Relaxed structures: AuIr on amorphous HfSiO4

The learned potential PET-MAD made the oxide and the electrode by melting and quenching. DFT then relaxed the atoms toward forces of 0.1 eV/Å.

A periodic stack of oxide and electrode (Au39Hf19Ir39O76Si19), relaxed in r2SCAN:
192
Lattice="10.5 0 0 0 10.5 0 0 0 27.1596" pbc="T T T"
O 4.876 3.072 0.242
O 6.885 4.633 0.246
Si 6.004 6.021 0.185
O 2.841 7.582 0.21
Si 3.284 3.367 0.297
Si 2.479 9.163 0.314
Si 6.488 3.061 0.41
O 2.781 4.907 0.543
O 6.896 7.308 0.511
O 10.132 5.251 0.87
Si 9.922 9.493 0.95
O 6.297 9.988 0.962
Si 3.25 6.332 1.226
O 1.086 9.494 1.185
O 3.572 9.982 1.175
O 4.848 6.084 1.335
O 2.795 2.517 1.602
O 9.214 8.247 1.635
O 7.167 2.491 1.748
O 9.635 0.303 1.855
Si 4.983 10.104 1.962
Hf 7.298 8.311 2.158
O 0.003 2.465 2.323
Hf 10.421 4.432 2.627
O 2.545 6.706 2.603
O 4.958 0.873 2.911
Hf 8.55 1.769 2.917
O 5.192 8.754 2.892
Hf 0.903 0.545 3.016
Si 2.851 3.004 3.148
O 1.848 4.246 3.316
O 7.706 10.113 3.408
O 7.158 6.876 3.458
O 4.277 3.308 3.829
O 8.864 3.7 3.796
O 2.4 1.626 3.937
O 0.115 5.946 3.981
O 1.14 9.428 4.064
O 10.057 1.046 4.441
O 4.457 6.182 4.444
Hf 2.332 6.123 4.551
O 7.42 1.758 4.718
Hf 4.424 1.22 4.829
Si 7.343 0.103 4.913
Hf 4.735 8.32 4.879
Si 7.192 6.588 5.042
O 5.84 10.203 5.297
O 6.838 5.016 5.388
O 3.419 10.064 5.435
Si 10.039 6.261 5.477
O 8.665 7.068 5.507
Hf 4.695 4.429 5.593
O 3.073 7.662 5.719
Hf 8.342 3.546 5.77
O 2.771 4.679 5.811
O 6.248 7.595 5.875
Hf 1.671 9.128 5.913
O 0.769 7.181 5.964
O 8.461 10.211 6.011
Si 9.761 0.717 6.055
O 5.032 2.524 6.138
O 9.758 4.842 6.184
O 0.514 0.013 6.733
O 9.341 2.12 6.707
Au 7.444 4.628 8.444
Au 4.763 4.898 8.432
Au 7.092 7.336 8.373
Au 4.258 7.616 8.368
Au 2.09 4.417 8.602
Au 1.526 7.274 8.573
Au 9.637 8.575 8.891
Au 2.974 1.696 9.114
Au 7.964 2.041 9.075
Au 7.192 9.913 9.102
Au 10.102 5.255 9.437
Au 4.48 9.964 9.738
Au 1.684 9.809 9.818
Au 0.267 2.588 9.899
Au 5.439 3.076 10.403
Au 3.028 6.267 10.637
Au 9.52 0.182 10.694
Au 5.587 7.375 10.747
Au 8.319 6.944 10.791
Au 8.022 4.154 11.084
Au 2.677 3.447 11.182
Au 0.572 7.621 11.245
Au 6.824 0.895 11.382
Ir 3.997 1.098 11.916
Ir 1.283 1.046 12.103
Ir 4.884 5.082 12.338
Ir 10.305 4.81 12.363
Ir 7.975 9.125 12.492
Ir 9.561 2.313 12.575
Ir 2.589 9.413 12.619
Ir 5.309 9.397 12.558
Ir 6.538 3.092 13.048
Ir 2.322 5.272 13.135
Ir 6.593 6.96 13.231
Ir 3.932 7.278 13.21
Ir 9.277 7.068 13.319
Ir 10.414 9.634 13.339
Ir 1.223 3.017 13.745
Ir 3.919 3.17 13.734
Ir 1.362 7.504 13.834
Ir 8.124 0.857 13.967
Ir 8.203 4.827 14.054
Ir 5.468 1.029 14.212
Ir 2.809 0.91 14.261
Ir 6.823 9.237 14.754
Ir 5.713 4.853 14.867
Ir 0.143 5.285 14.872
Ir 4.154 9.217 14.887
Ir 9.625 2.813 15.267
Ir 7.022 2.7 15.553
Ir 2.613 4.434 15.622
Ir 4.148 6.661 15.649
Ir 7.543 6.856 15.633
Ir 9.982 8.015 15.587
Ir 1.619 9.484 15.605
Ir 9.766 0.148 15.724
Ir 4.456 2.537 16.163
Ir 1.72 6.811 16.295
Au 1.352 1.872 16.471
Ir 6.146 0.427 16.671
Ir 5.628 8.267 16.817
Ir 3.494 0.242 16.876
Ir 8.159 9.089 17.023
Au 8.252 4.589 17.223
Au 0.39 4.302 17.495
Au 8.529 1.788 17.646
Au 5.601 4.506 17.737
Au 9.921 7.116 18.15
Au 2.997 3.712 18.288
Au 2.044 8.736 18.301
Au 7.183 6.837 18.5
Au 10.245 10.305 18.455
Au 4.442 6.785 18.787
Au 5.098 1.868 18.852
Au 1.844 6.113 18.987
Au 2.304 0.976 19.069
Au 4.595 9.559 19.104
Au 7.209 10.382 19.192
O 9.094 3.482 20.147
O 8.954 6.21 20.719
Si 8.337 4.68 20.92
O 9.82 0.646 21.026
O 1.638 1.837 20.994
O 6.764 4.593 21.131
Hf 10.284 2.541 21.438
O 3.641 3.26 21.864
O 7.439 10.338 21.876
O 5.855 1.912 22.198
Si 9.618 6.244 22.239
Si 8.935 0.284 22.318
Si 2.521 2.244 22.31
O 9.234 4.594 22.414
Hf 5.455 3.857 22.455
O 0.682 6.488 22.451
Si 6.214 0.473 22.771
O 8.952 1.881 22.922
O 5.024 9.915 22.898
O 1.202 3.073 22.999
O 8.749 7.224 23.159
O 2.877 1.115 23.416
O 9.555 9.821 23.405
O 4.29 5.162 23.57
O 6.249 6.88 23.683
O 1.68 8.963 23.669
O 6.707 3.8 24.037
Hf 1.687 6.947 24.103
O 6.963 0.793 24.247
Hf 3.505 9.815 24.178
O 3.695 7.559 24.331
Si 4.878 6.401 24.39
Si 7.659 7.291 24.371
Hf 8.027 2.637 24.653
Hf 0.976 3.025 25.001
Hf 0.225 9.752 24.975
O 0.182 1.242 25.108
O 1.162 5.18 25.069
O 7.415 8.716 25.079
O 0.294 7.549 25.433
O 9.577 3.732 25.467
O 8.208 6.233 25.461
O 4.842 10.083 25.662
O 5.201 6.079 25.941
O 2.18 9.774 26.013
Hf 6.675 10.249 26.031
Hf 9.97 5.716 26.141
O 2.542 2.817 26.155
O 7.115 2.03 26.421
O 9.46 9.758 26.606

A periodic stack of oxide and electrode (Au39Hf19Ir39O76Si19), relaxed in r2SCAN:
192
Lattice="10.5 0 0 0 10.5 0 0 0 26.9224" pbc="T T T"
O 5.563 6.057 0.021
O 8.808 7.804 0.165
O 6.132 8.594 0.342
O 9.029 0.222 0.404
O 3.882 4.116 0.722
Si 5.266 9.931 0.681
O 1.593 8.201 0.775
Hf 2.176 10.31 1.136
Si 5.655 7.219 1.168
O 9.014 5.565 1.293
O 1.882 5.787 1.329
O 0.317 3.238 1.418
O 2.835 1.625 1.464
O 5.917 2.954 1.692
Hf 2.165 3.519 1.77
O 4.196 7.469 1.771
Si 9.323 0.326 2.012
O 6.826 7.01 2.223
O 5.272 10.284 2.222
O 0.461 0.119 2.394
Hf 9.138 3.717 2.461
Hf 8.668 7.525 2.502
O 8.837 1.729 2.593
O 8.623 9.47 2.563
Hf 2.352 7.236 2.679
O 2.663 9.315 2.963
Si 5.904 3.716 3.129
O 5.062 5.135 3.149
O 0.333 7.436 3.265
O 7.429 4.087 3.45
O 2.247 3.565 3.727
O 10.06 4.584 3.932
Hf 4.801 9.579 4.03
O 5.196 2.697 4.149
O 3.109 6.381 4.277
Hf 1.442 10.403 4.336
Si 4.738 6.161 4.401
O 5.255 7.71 4.423
O 8.673 7.553 4.526
Si 10.265 7.653 4.824
O 0.931 1.656 4.947
O 3.338 0.148 4.997
O 5.95 0.11 5.157
Si 1.811 3.005 5.184
O 0.419 9.048 5.319
Si 10.125 4.887 5.519
O 5.409 5.432 5.687
Hf 4.909 1.71 5.775
O 0.163 6.418 5.778
O 3.113 2.707 6.107
O 0.863 3.989 6.088
O 8.713 4.616 6.223
O 6.182 2.804 6.831
Hf 6.83 4.629 6.801
Au 7.705 7.988 7.124
Au 3.887 6.301 7.884
Au 7.024 0.229 7.969
Au 1.526 10.134 8.109
Au 4.292 10.408 8.181
Au 2.842 2.193 8.297
Au 1.347 7.345 8.337
Au 1.661 4.598 8.553
Au 9.296 1.788 8.768
Ir 9.474 9.537 8.916
Ir 6.577 6.203 9.004
Au 4.81 4.025 9.217
Ir 9.171 6.95 9.176
Au 8.672 4.343 9.487
Ir 4.721 8.123 9.552
Ir 7.197 8.659 9.748
Au 6.769 2.332 9.951
Ir 2.7 9.621 10.532
Ir 0.414 0.417 10.589
Ir 0.487 3.052 10.583
Ir 0.373 5.65 10.702
Ir 0.325 8.281 10.717
Ir 8.234 0.275 10.832
Ir 2.62 1.706 10.847
Ir 2.681 6.936 10.779
Ir 5.326 10.405 10.755
Ir 2.71 4.307 11.151
Ir 5.104 5.956 11.166
Ir 7.654 6.738 11.377
Au 4.932 2.442 11.999
Ir 4.375 8.319 12.133
Ir 6.991 9.105 12.288
Au 6.973 4.203 12.518
Au 9.736 4.263 12.741
Ir 9.764 9.509 12.717
Ir 3.463 0.139 12.826
Au 9.91 1.673 12.785
Ir 9.801 6.928 12.78
Ir 1.822 8.533 12.92
Au 7.142 1.287 13.121
Ir 1.907 5.861 13.062
Ir 4.29 4.816 13.274
Ir 6.131 6.826 13.469
Au 2.727 2.603 13.739
Ir 1.22 0.221 14.267
Ir 5.251 9.276 14.32
Ir 8.082 8.31 14.45
Ir 8.191 5.656 14.593
Ir 3.719 7.144 14.574
Ir 0.293 5.735 14.992
Ir 0.162 8.379 14.96
Au 8.22 3.039 15.144
Au 0.462 2.961 15.235
Au 9.185 0.382 15.259
Ir 3.482 0.441 15.412
Au 5.779 1.823 15.431
Ir 2.72 4.821 15.364
Au 5.755 4.587 15.597
Ir 6.172 7.275 16.003
Ir 1.883 7.141 16.426
Au 6.886 9.937 16.378
Ir 4.027 8.767 16.611
Ir 1.613 9.662 16.603
Au 8.965 7.044 16.764
Au 1.838 1.775 17.433
Au 4.041 3.481 17.53
Au 1.347 4.619 17.679
Au 4.093 6.208 17.774
Au 4.676 0.761 17.878
Au 9.664 2.774 17.942
Au 6.947 3.307 17.882
Au 10.047 0.088 18.052
Au 6.79 5.997 18.39
Au 0.436 7.935 18.534
Au 7.437 0.734 18.697
Au 5.676 8.598 18.661
Au 9.459 5.372 18.816
Au 8.327 8.545 18.996
O 1.796 1.88 20.328
O 4.441 2.814 20.359
O 3.862 0.197 20.492
O 2.804 8.132 20.473
Si 3.343 1.706 20.703
O 7.113 2.216 21.2
O 1.638 5.669 21.306
Si 2.796 6.796 21.327
O 4.314 6.192 21.417
O 9.622 1.343 21.691
Hf 5.515 2.84 22.027
Hf 3.335 9.459 21.95
Hf 0.931 1.543 22.08
O 7.73 9.619 22.248
O 3.304 1.739 22.434
O 1.366 10.06 22.475
Hf 7.935 1.043 22.566
O 6.283 4.782 22.636
O 5.218 9.004 22.613
Si 0.96 5.048 22.663
O 1.184 3.46 22.777
Si 4.834 5.533 22.805
O 9.933 5.506 22.801
O 2.576 7.55 22.819
O 3.984 4.142 22.876
O 7.239 7.115 23.095
Si 6.747 8.639 23.064
O 5.868 1.305 23.321
Hf 8.136 5.363 23.565
O 8.223 3.253 23.746
O 1.918 5.429 23.965
O 4.421 6.484 24.063
O 3.299 9.833 24.081
O 1.147 1.444 24.239
Hf 2.942 3.062 24.243
Si 2.785 6.798 24.333
Hf 1.244 9.758 24.519
Hf 5.013 0.051 24.655
O 8.219 0.892 24.687
O 6.685 9.193 24.651
O 9.871 9.222 24.803
Si 8.316 2.453 25.172
O 1.864 7.881 25.173
O 4.05 1.716 25.267
O 4.608 4.132 25.354
O 8.366 5.67 25.475
Si 0.756 1.985 25.79
O 9.781 2.6 25.85
O 1.835 3.165 25.966
Hf 8.351 9.521 25.957
O 7.135 2.955 26.122
O 3.018 6.175 26.072
O 0.258 6.188 26.274
O 1.101 0.469 26.393
Si 4.273 5.199 26.526
O 5.96 0.552 26.606
Si 9.209 6.24 26.736
Hf 5.335 2.606 26.815
Si 1.622 6.795 26.88
O 3.807 9.819 26.901

A periodic stack of oxide and electrode (Au39Hf19Ir39O76Si19), relaxed in r2SCAN:
192
Lattice="10.5 0 0 0 10.5 0 0 0 27.7501" pbc="T T T"
O 8.707 3.494 0.016
Si 8.306 8.799 0.274
O 1.36 3.102 0.472
O 4.913 7.603 0.486
O 8.036 10.405 0.536
Hf 6.952 4.133 0.63
O 0.669 0.312 0.767
O 3.737 1.702 1.052
Hf 10.073 4.326 1.099
O 2.008 7.825 1.138
O 6.555 2.108 1.52
Si 7.039 0.528 1.637
O 8.114 7.913 1.606
Hf 4.166 8.916 1.732
O 5.697 10.152 1.779
Hf 1.591 1.616 1.854
O 5.209 4.468 1.934
O 8.225 5.011 1.953
O 0.065 6.157 2.339
O 10.339 2.745 2.458
Si 1.402 7.114 2.488
O 2.691 10.189 2.63
Hf 4.749 2.586 2.669
O 7.972 0.453 3.04
O 2.667 6.299 3.099
Hf 8.49 6.678 3.096
O 2.763 2.806 3.197
O 0.821 8.448 3.324
O 4.778 7.984 3.373
Hf 4.621 5.803 3.527
O 0.873 0.8 3.842
O 6.607 6.346 3.823
Si 1.631 9.799 3.811
O 4.862 1.163 3.996
Hf 9.387 2.057 4.126
O 8.174 8.443 4.221
O 7.681 2.972 4.365
O 5.187 3.899 4.432
Si 8.022 10.028 4.427
O 9.118 5.779 4.967
Hf 2.037 2.62 5.06
Hf 6.075 7.968 5.133
O 2.316 9.45 5.209
O 6.591 10.008 5.167
O 9.094 0.383 5.262
O 0.04 3.112 5.339
Si 6.472 3.421 5.368
O 2.251 4.432 5.542
O 4.422 6.582 5.46
Hf 4.905 0.642 5.845
O 1.217 6.921 5.833
Hf 0.429 5.194 6.072
O 3.153 1.552 6.249
Hf 2.943 7.786 6.151
O 6.059 2.178 6.314
O 7.031 4.609 6.303
Si 8.129 5.797 6.333
O 4.659 9.06 6.278
O 7.286 7.163 6.53
O 9.329 5.511 7.388
Au 8.69 0.533 7.848
Au 0.732 10.029 8.216
Au 1.819 4.313 8.372
Au 2.926 1.283 8.53
Au 4.144 5.881 8.477
Au 4.864 9.445 8.559
Au 7.653 8.596 8.681
Au 2.352 7.925 8.811
Au 5.809 1.449 9.125
Au 0.227 2.179 9.094
Au 8.079 2.882 9.303
Au 9.969 5.03 9.586
Au 10.153 7.911 9.692
Au 4.045 3.524 9.874
Au 6.413 4.788 10.158
Au 5.641 7.389 10.218
Ir 8.133 0.091 10.42
Ir 2.999 9.947 10.593
Au 2.314 5.868 10.699
Ir 0.339 10.445 10.883
Ir 2.055 1.936 11.139
Ir 5.668 9.99 11.112
Au 8.148 7.033 11.288
Ir 9.245 2.006 11.673
Ir 4.556 1.757 11.837
Ir 0.492 4.008 11.841
Ir 1.383 8.18 11.829
Ir 8.502 4.505 11.927
Ir 4.818 5.732 12.275
Ir 3.99 8.255 12.319
Ir 3.022 3.943 12.512
Ir 9.132 9.3 12.477
Ir 6.335 3.31 12.629
Ir 7.31 0.674 12.814
Ir 2.109 10.468 12.906
Ir 10.34 6.339 12.96
Ir 6.648 8.539 13.147
Ir 0.614 2.012 13.463
Ir 2.463 6.473 13.565
Ir 4.835 10.358 13.634
Ir 7.037 5.821 13.75
Ir 8.451 2.767 14.034
Ir 3.343 1.971 14.139
Ir 0.497 8.916 14.227
Ir 4.796 4.277 14.424
Ir 1.131 4.362 14.392
Ir 4.867 6.991 14.521
Ir 8.729 7.709 14.533
Ir 9.381 0.412 14.602
Ir 5.96 1.888 14.828
Ir 3.019 8.895 14.853
Ir 9.191 5.101 15.06
Ir 1.519 0.571 15.431
Ir 0.65 6.738 15.488
Au 7.058 9.8 15.629
Ir 10.267 2.709 15.921
Au 6.932 4.019 16.138
Ir 4.08 0.564 16.179
Au 3.188 5.596 16.165
Ir 2.46 2.913 16.31
Au 7.007 6.797 16.366
Au 4.714 8.403 16.846
Au 8.045 1.553 17.089
Au 1.026 8.927 17.052
Au 4.972 2.826 17.588
Au 0.924 4.766 17.614
Au 9.376 6.849 17.873
Au 8.87 9.554 17.918
Au 0.374 1.003 17.988
Au 8.858 4.072 18.049
Au 5.923 0.163 18.211
Au 6.268 5.207 18.585
Au 3.019 10.283 18.563
Au 3.538 5.112 18.849
Au 6.715 8.01 18.781
Au 2.524 2.557 18.923
Au 1.416 7.119 19.01
Au 3.993 7.732 19.375
O 10.384 4.575 20.742
O 7.87 3.934 21.147
O 8.244 6.559 21.081
O 7.006 9.408 21.084
O 2.355 3.173 21.225
Si 8.952 5.118 21.37
O 4.833 0.529 21.743
Si 1.139 4.17 21.725
O 7.282 1.495 21.889
O 5.394 3.368 21.862
Si 6.405 0.131 21.959
Si 6.967 3.064 22.157
Hf 3.903 2.233 22.284
O 1.741 5.58 22.254
Hf 7.327 7.845 22.316
O 9.282 5.195 22.934
O 0.54 3.335 22.998
O 5.638 7.105 22.999
O 1.602 8.147 22.979
O 1.93 1.223 23.531
Si 1.736 6.62 23.49
O 6.684 9.919 23.457
O 7.314 3.432 23.709
O 8.638 7.586 23.777
O 3.05 3.422 23.895
Hf 2.045 9.757 24.015
O 4.989 1.775 24.119
Si 1.545 2.726 24.089
Si 9.328 6.174 24.198
O 3.223 6.471 24.192
Si 4.838 6.572 24.301
O 3.9 9.558 24.449
O 0.446 6.319 24.499
O 5.472 5.043 24.577
Hf 5.45 0.042 24.923
Si 7.001 4.38 24.983
O 8.251 5.397 25.215
Hf 4.331 3.287 25.521
O 1.017 3.058 25.565
O 5.26 7.402 25.617
O 1.236 9.494 25.666
O 3.365 1.686 26.238
O 6.354 3.461 26.201
O 3.08 4.389 26.556
Si 1.536 3.98 26.845
O 5.486 0.509 26.865
O 7.163 8.36 26.941
Si 5.973 7.254 27.092
O 0.516 5.155 27.255
Si 3.982 0.802 27.445
O 6.551 5.785 27.37
O 9.786 8.551 27.475
Hf 1.133 9.191 27.611
O 3.249 9.891 27.718
